Relaxed point defects in UPbO4 (Pbcm)

Each is one defect in a periodic cell, named by the atoms that it adds and removes. Nearby atoms may have rearranged, and its site needn't be the most stable one. Unless it was free, the lattice is the bulk crystal's, which may come from another functional.

Nb in place of one U atom (NbO32Pb8U7, charge -1), loosely relaxed in r2SCAN:
48
Lattice="5.5859 7.9801 0 5.5859 -7.9801 0 5.5859 0 -8.2482" pbc="T T T"
O 11.955 -6.088 -8.187
Nb 5.593 0.001 -8.245
U 11.177 0.002 -8.247
U 11.172 4.032 -8.231
O 12.05 1.979 -8.15
O 12.873 -0.756 -7.672
O 7.37 -0.709 -7.71
O 9.489 -4.652 -7.619
O 9.511 3.404 -7.583
Pb 8.309 1.459 -6.568
Pb 14.079 1.408 -6.545
O 5 0.228 -6.297
O 11.851 -3.693 -6.203
Pb 8.316 -2.33 -6.208
O 10.428 0.219 -6.218
O 11.896 4.378 -6.205
Pb 8.349 5.503 -5.838
O 7.286 -0.655 -4.844
O 12.797 -0.63 -4.75
O 9.524 3.345 -4.775
O 9.477 -4.726 -4.626
O 4.752 -1.984 -4.159
U 5.633 -0.004 -4.157
U 5.586 -3.99 -4.124
O 10.339 -1.988 -4.099
U 11.129 0.003 -4.087
O 6.423 1.988 -4.15
O 12.008 1.984 -4.083
U 5.585 3.988 -4.122
O 7.282 4.724 -3.623
O 7.235 -3.347 -3.472
O 3.966 0.629 -3.493
O 9.475 0.655 -3.403
Pb 8.416 -5.502 -2.406
O 4.864 -4.379 -2.039
O 6.335 -0.216 -2.027
Pb 8.441 2.325 -2.035
O 4.91 3.694 -2.041
O 11.759 -0.228 -1.947
Pb 8.455 -1.455 -1.67
Pb 2.679 -1.409 -1.7
O 7.25 -3.404 -0.663
O 3.889 0.755 -0.571
O 7.274 4.653 -0.627
O 9.394 0.706 -0.532
O 4.711 -1.977 -0.096
O 4.805 6.089 -0.057
U 5.592 -4.031 -0.013

Nb in place of one U atom (NbO32Pb8U7, charge +1), loosely relaxed in r2SCAN:
48
Lattice="5.5859 7.9801 0 5.5859 -7.9801 0 5.5859 0 -8.2482" pbc="T T T"
U 11.114 0.012 -8.203
O 11.99 1.925 -8.197
O 7.193 -0.897 -7.802
O 9.548 -4.698 -7.7
O 9.493 3.349 -7.641
O 12.819 -0.727 -7.519
O 4.986 0.281 -6.358
Pb 14.085 1.522 -6.377
O 11.863 -3.723 -6.267
O 11.868 4.352 -6.27
Pb 8.326 -2.38 -6.232
O 10.401 0.294 -6.18
Pb 8.402 1.654 -6.081
Pb 8.37 5.568 -5.75
O 7.318 -0.619 -4.977
O 9.539 3.364 -4.769
O 9.499 -4.758 -4.725
O 12.839 -0.611 -4.658
U 5.658 -3.974 -4.153
U 11.159 -4.002 -4.156
O 4.812 -1.958 -4.196
U 5.715 -0.017 -4.192
O 6.507 1.972 -4.211
O 10.355 -2.019 -4.134
U 11.124 0.009 -4.076
O 12.025 2.01 -4.125
O 7.305 -3.301 -3.565
O 7.27 4.716 -3.646
O 4.092 0.644 -3.499
O 9.44 0.712 -3.523
Pb 8.437 -5.566 -2.302
O 4.918 3.58 -2.086
O 4.962 -4.302 -2.022
O 6.629 -0.377 -2.014
O 11.778 -0.171 -1.984
Pb 8.475 2.375 -2.002
Pb 2.603 -1.479 -1.789
Pb 8.372 -1.285 -1.18
O 7.336 -3.187 -0.743
O 3.898 0.653 -0.702
O 7.223 4.555 -0.713
O 9.323 0.602 -0.642
O 4.608 6.086 -0.298
O 6.404 -6.054 -0.04
U 5.64 -3.958 -0.043
O 4.721 -1.971 -0.043
Nb 0.099 0.138 -0.002
U 5.546 3.99 -0.043
